Relaxed crystal structures

CsNa2AsO4 (I-42m), relaxed in r2SCAN:
{"group": "I-42m", "cell": {"a": 5.875, "c": 7.762}, "sites": [["Cs", "2a", 0, 0, 0], ["Na", "4d", 0, 0.5, 0.25], ["As", "2b", 0, 0, 0.5], ["O", "8i", 0.1665, 0.1665, 0.3725]]}

Na2AlRhO4 (C2/m), relaxed in r2SCAN:
{"group": "C2/m", "cell": {"a": 10.616, "b": 2.967, "c": 5.195, "beta": 100}, "sites": [["Na", "4i", 0.2436, 0, 0.7463], ["Al", "2a", 0, 0, 0], ["Rh", "2d", 0, 0.5, 0.5], ["O", "4i", 0.0988, 0, 0.3454], ["O", "4i", 0.4029, 0, 0.1166]]}

Na2BaGeO4 (I-42m), relaxed in r2SCAN:
{"group": "I-42m", "cell": {"a": 5.785, "c": 7.067}, "sites": [["Na", "4d", 0, 0.5, 0.25], ["Ba", "2a", 0, 0, 0], ["Ge", "2b", 0, 0, 0.5], ["O", "8i", 0.1793, 0.1793, 0.3595]]}

Na2ZnRhO4 (P2/m), relaxed in r2SCAN:
{"group": "P2/m", "cell": {"a": 5.337, "b": 3.076, "c": 5.528, "beta": 109.4}, "sites": [["Na", "1a", 0, 0, 0], ["Na", "1e", 0.5, 0.5, 0], ["Zn", "1f", 0, 0.5, 0.5], ["Rh", "1g", 0.5, 0, 0.5], ["O", "2m", 0.2477, 0, 0.6978], ["O", "2n", 0.2787, 0.5, 0.292]]}

Na2LiUO4 (I4/mmm), relaxed in r2SCAN:
{"group": "I4/mmm", "cell": {"a": 4.521, "c": 10.14}, "sites": [["Na", "4d", 0, 0.5, 0.25], ["Li", "2a", 0, 0, 0], ["U", "2b", 0, 0, 0.5], ["O", "4c", 0, 0.5, 0], ["O", "4e", 0, 0, 0.3031]]}

RbNa2TaO4 (I-42m), relaxed in r2SCAN:
{"group": "I-42m", "cell": {"a": 5.921, "c": 7.659}, "sites": [["Rb", "2a", 0, 0, 0], ["Na", "4d", 0, 0.5, 0.25], ["Ta", "2b", 0, 0, 0.5], ["O", "8i", 0.1815, 0.1815, 0.3605]]}

RbNa2AsO4 (I-42m), relaxed in r2SCAN:
{"group": "I-42m", "cell": {"a": 5.785, "c": 7.455}, "sites": [["Rb", "2a", 0, 0, 0], ["Na", "4d", 0, 0.5, 0.25], ["As", "2b", 0, 0, 0.5], ["O", "8i", 0.1705, 0.1705, 0.3698]]}
